Relaxed structures: R-3m AgInO2(01-12) on Fm-3m PbS(100)

4 cells of AgInO2(01-12) on 5 of PbS(100), with [4-3-11] along [01-3]; the film is strained by +1.5% and +1.0% in the plane and −1.1% along its normal. The learned potential PET-MAD placed the film on the substrate, for up to three pairs of terminations. DFT then relaxed up to 6 Å on each side of the interface, with the rest of the substrate held and the rest of the film rigid, and the same atoms of each slab alone.

The interface (36 Ag, 36 In, 72 O, 40 Pb and 40 S atoms), relaxed in r2SCAN+rVV10:
224
Lattice="4.2033 8.4066 0 -8.4066 4.2033 0 0 0 60.48" pbc="T T F"
Pb -2.097 2.104 7.389
S -8.4 4.211 7.435
S -4.197 4.211 7.435
S 0.006 4.211 7.435
Pb -6.3 6.307 7.389
Pb -2.097 6.307 7.389
Pb 2.106 6.307 7.389
S -4.197 8.414 7.435
S 0.006 8.414 7.435
Pb -2.097 10.511 7.389
S -2.096 2.099 10.166
Pb -4.201 4.201 10.21
Pb 0.003 4.201 10.21
S -6.3 6.302 10.166
S -2.096 6.302 10.166
S 2.107 6.302 10.166
Pb -4.201 8.404 10.21
Pb 0.003 8.404 10.21
S -2.096 10.505 10.166
Pb -4.201 12.607 10.21
S 0 0 13.319
Pb -2.102 2.102 13.319
S -4.203 4.203 13.319
S 0 4.203 13.319
Pb -6.305 6.305 13.319
Pb -2.102 6.305 13.319
Pb 2.102 6.305 13.319
S -4.203 8.407 13.319
S 0 8.407 13.319
Pb -2.102 10.508 13.319
Pb 0 0 16.291
S -2.102 2.102 16.291
Pb -4.203 4.203 16.291
Pb 0 4.203 16.291
S -6.305 6.305 16.291
S -2.102 6.305 16.291
S 2.102 6.305 16.291
Pb -4.203 8.407 16.291
Pb 0 8.407 16.291
S -2.102 10.508 16.291
S 0 0 19.263
Pb -2.102 2.102 19.263
S -4.203 4.203 19.263
S 0 4.203 19.263
Pb -6.305 6.305 19.263
Pb -2.102 6.305 19.263
Pb 2.102 6.305 19.263
S -4.203 8.407 19.263
S 0 8.407 19.263
Pb -2.102 10.508 19.263
Pb 0 0 22.236
S -2.102 2.102 22.236
Pb -4.203 4.203 22.236
Pb 0 4.203 22.236
S -6.305 6.305 22.236
S -2.102 6.305 22.236
S 2.102 6.305 22.236
Pb -4.203 8.407 22.236
Pb 0 8.407 22.236
S -2.102 10.508 22.236
S -4.239 4.192 25.135
Pb -2.111 2.121 25.214
Pb -6.29 6.271 25.209
Pb 2.116 6.269 25.228
Pb -2.099 10.503 25.211
S -0.017 4.188 25.332
Pb -2.139 6.373 25.329
S -4.216 8.38 25.263
S -0.027 8.438 25.254
S -4.197 12.583 25.31
S -1.98 2.087 28.034
S 2.121 6.173 27.954
Pb -0.133 4.302 28.079
Pb 4.087 8.3 28.145
Pb -4.184 4.292 28.188
S -6.395 6.105 28.225
S -2.052 6.304 28.214
Pb 0.094 8.656 28.152
Pb -4.477 8.314 28.388
S -2.033 10.491 28.467
O -4.606 4.517 30.544
O -5.619 7.838 30.629
O 0.545 9.734 30.556
O 1.684 6.723 30.833
In -6.297 5.808 30.962
In -1.177 10.939 30.979
Ag -1.711 2.064 31.06
In 1.107 4.763 31.214
Ag -2.722 5.158 31.227
Ag 3.566 7.394 31.253
In 0.005 7.847 31.289
Ag -3.786 8.353 31.422
O 0.281 2.749 31.53
O -7.089 3.814 31.541
O -0.775 5.835 31.651
O -1.835 8.941 31.687
O -4.965 2.714 33.148
O -5.996 5.887 33.143
O 1.357 4.802 33.334
O 0.304 7.965 33.387
In 0.629 2.803 33.727
Ag -3.054 3.329 33.718
In -6.68 3.902 33.712
In -0.448 5.95 33.796
Ag -4.11 6.49 33.791
In -1.464 9.156 33.791
Ag 2.227 8.598 33.851
Ag -5.151 9.673 33.87
O -0.052 0.83 34.303
O -1.15 3.95 34.315
O -2.207 7.135 34.332
O -3.227 10.328 34.315
O 1.053 2.973 35.874
O -6.303 4.024 35.874
O 0.002 6.126 35.874
O -1.048 9.278 35.874
In 0.344 0.965 36.443
In -0.707 4.118 36.443
Ag -4.382 4.639 36.441
Ag 1.922 6.74 36.441
In -1.757 7.27 36.443
Ag -5.433 7.791 36.441
Ag 0.872 9.893 36.441
In -2.808 10.423 36.443
O -1.415 2.111 37.013
O -2.466 5.263 37.013
O -3.516 8.416 37.013
O -4.567 11.569 37.013
O -0.253 4.289 38.56
O -7.609 5.34 38.56
O -1.304 7.442 38.56
O -2.355 10.594 38.56
In -0.962 2.281 39.129
Ag -4.638 2.802 39.127
Ag 1.667 4.904 39.127
In -2.013 5.434 39.129
Ag -5.689 5.955 39.127
Ag 0.616 8.056 39.127
In -3.064 8.586 39.129
In -4.114 11.739 39.129
O -2.721 3.427 39.699
O -3.772 6.58 39.699
O 2.533 8.681 39.699
O -4.823 9.732 39.699
O -0.508 2.453 41.246
O -1.559 5.605 41.246
O -2.61 8.758 41.246
O -3.661 11.91 41.246
Ag 1.412 3.067 41.813
In -2.268 3.597 41.815
Ag -5.944 4.118 41.813
Ag 0.361 6.22 41.813
In -3.319 6.75 41.815
In 2.986 8.852 41.815
Ag -0.69 9.373 41.813
In -4.37 9.902 41.815
O -2.976 1.591 42.385
O -4.027 4.743 42.385
O 2.278 6.845 42.385
O -5.078 7.895 42.385
O -0.764 0.616 43.932
O -1.815 3.769 43.932
O -2.865 6.921 43.932
O -3.916 10.074 43.932
In -2.524 1.761 44.501
Ag 0.106 4.383 44.499
In -3.574 4.913 44.501
Ag -7.25 5.434 44.499
In 2.731 7.015 44.501
Ag -0.945 7.536 44.499
In -4.625 8.066 44.501
Ag -1.996 10.688 44.499
O -4.282 2.906 45.07
O 2.022 5.008 45.07
O -5.333 6.059 45.07
O 0.972 8.161 45.07
O -2.07 1.932 46.617
O -3.121 5.085 46.617
O 3.184 7.187 46.617
O -4.172 8.237 46.617
Ag -0.15 2.547 47.184
In -3.83 3.077 47.186
In 2.475 5.178 47.186
Ag -1.201 5.699 47.184
In -4.881 6.229 47.186
In 1.424 8.331 47.186
Ag -2.251 8.852 47.184
Ag -3.302 12.005 47.184
O -5.589 4.222 47.756
O 0.716 6.324 47.756
O -6.64 7.375 47.756
O -0.335 9.477 47.756
O -3.395 3.213 49.305
O -4.446 6.365 49.305
O 1.859 8.467 49.305
O -5.497 9.518 49.305
Ag -0.427 0.695 49.792
Ag -1.478 3.847 49.792
Ag -2.529 6.999 49.792
Ag -3.58 10.152 49.792
In -5.145 4.379 49.878
In 1.16 6.481 49.878
In -6.196 7.532 49.878
In 0.109 9.634 49.878
O 0.427 4.484 50.334
O -6.928 5.534 50.334
O -0.623 7.636 50.334
O -1.674 10.789 50.334
O -4.819 4.488 52.05
O 1.486 6.589 52.05
O -5.87 7.64 52.05
O 0.435 9.742 52.05
Ag -1.787 1.995 52.415
Ag -2.838 5.147 52.415
Ag 3.467 7.249 52.415
Ag -3.889 8.3 52.415
In 0.648 4.559 52.467
In -6.708 5.61 52.467
In -0.403 7.712 52.467
In -1.454 10.864 52.467
O 0.105 2.625 53.058
O -7.251 3.676 53.058
O -0.946 5.777 53.058
O -1.997 8.93 53.058

The strained slab of R-3m AgInO2(01-12) alone (36 Ag, 36 In and 72 O atoms), relaxed in r2SCAN+rVV10:
144
Lattice="4.2033 8.4066 0 -8.4066 4.2033 0 0 0 35.84" pbc="T T F"
O -4.617 4.566 6.692
O 1.689 6.668 6.692
O -5.667 7.719 6.692
O 0.638 9.82 6.692
Ag -1.678 2.043 7.333
In -5.166 2.631 7.266
In 1.138 4.733 7.266
Ag -2.729 5.195 7.333
In -6.217 5.784 7.266
Ag 3.577 7.297 7.333
In 0.088 7.885 7.266
Ag -3.78 8.348 7.333
O 0.302 2.703 7.68
O -7.054 3.753 7.68
O -0.75 5.855 7.68
O -1.8 9.007 7.68
O -4.944 2.705 9.393
O 1.361 4.807 9.393
O -5.995 5.858 9.393
O 0.31 7.959 9.393
In 0.629 2.811 9.857
Ag -3.041 3.338 9.939
In -6.726 3.862 9.857
In -0.421 5.963 9.857
Ag -4.092 6.49 9.939
Ag 2.213 8.591 9.939
In -1.472 9.116 9.857
Ag -5.143 9.644 9.939
O -0.075 0.824 10.417
O -1.126 3.977 10.417
O -2.177 7.129 10.417
O -3.227 10.282 10.417
O 1.062 2.965 11.976
O -6.294 4.016 11.976
O 0.011 6.117 11.976
O -1.04 9.27 11.976
In 0.352 0.957 12.545
In -0.698 4.109 12.545
Ag -4.374 4.63 12.543
Ag 1.931 6.732 12.543
In -1.749 7.262 12.545
Ag -5.425 7.783 12.543
Ag 0.88 9.885 12.543
In -2.8 10.415 12.545
O -1.406 2.103 13.115
O -2.457 5.255 13.115
O -3.508 8.408 13.115
O -4.559 11.56 13.115
O -0.245 4.281 14.662
O -7.6 5.332 14.662
O -1.295 7.433 14.662
O -2.346 10.586 14.662
In -0.954 2.273 15.231
Ag -4.63 2.794 15.229
Ag 1.675 4.896 15.229
In -2.005 5.426 15.231
Ag -5.68 5.947 15.229
Ag 0.625 8.048 15.229
In -3.055 8.578 15.231
In -4.106 11.73 15.231
O -2.713 3.419 15.801
O -3.763 6.571 15.801
O 2.542 8.673 15.801
O -4.814 9.724 15.801
O -0.5 2.444 17.348
O -1.551 5.597 17.348
O -2.602 8.749 17.348
O -3.653 11.902 17.348
Ag 1.42 3.059 17.915
In -2.26 3.589 17.917
Ag -5.936 4.11 17.915
Ag 0.369 6.212 17.915
In -3.311 6.742 17.917
In 2.994 8.843 17.917
Ag -0.682 9.364 17.915
In -4.361 9.894 17.917
O -2.968 1.582 18.487
O -4.019 4.735 18.487
O 2.286 6.836 18.487
O -5.07 7.887 18.487
O -0.755 0.608 20.034
O -1.806 3.76 20.034
O -2.857 6.913 20.034
O -3.908 10.065 20.034
In -2.515 1.752 20.603
Ag 0.114 4.375 20.601
In -3.566 4.905 20.603
Ag -7.242 5.426 20.601
In 2.739 7.007 20.603
Ag -0.937 7.528 20.601
In -4.617 8.057 20.603
Ag -1.988 10.68 20.601
O -4.274 2.898 21.173
O 2.031 5 21.173
O -5.325 6.05 21.173
O 0.98 8.152 21.173
O -2.062 1.924 22.72
O -3.112 5.076 22.72
O 3.192 7.178 22.72
O -4.163 8.229 22.72
Ag -0.142 2.539 23.287
In -3.821 3.068 23.288
In 2.483 5.17 23.288
Ag -1.192 5.691 23.287
In -4.872 6.221 23.288
In 1.433 8.323 23.288
Ag -2.243 8.844 23.287
Ag -3.294 11.996 23.287
O -5.58 4.214 23.858
O 0.725 6.316 23.858
O -6.631 7.367 23.858
O -0.326 9.468 23.858
O -3.387 3.204 25.407
O -4.438 6.357 25.407
O 1.868 8.459 25.407
O -5.488 9.509 25.407
Ag -0.419 0.686 25.894
Ag -1.47 3.839 25.894
Ag -2.521 6.991 25.894
Ag -3.571 10.144 25.894
In -5.137 4.371 25.98
In 1.168 6.473 25.98
In -6.188 7.524 25.98
In 0.117 9.625 25.98
O 0.436 4.475 26.436
O -6.92 5.526 26.436
O -0.615 7.628 26.436
O -1.666 10.78 26.436
O -4.811 4.479 28.152
O 1.494 6.581 28.152
O -5.861 7.632 28.152
O 0.444 9.733 28.152
Ag -1.779 1.986 28.517
Ag -2.83 5.139 28.517
Ag 3.475 7.241 28.517
Ag -3.881 8.291 28.517
In 0.656 4.551 28.569
In -6.7 5.602 28.569
In -0.395 7.703 28.569
In -1.446 10.856 28.569
O 0.113 2.617 29.16
O -7.243 3.667 29.16
O -0.938 5.769 29.16
O -1.989 8.922 29.16
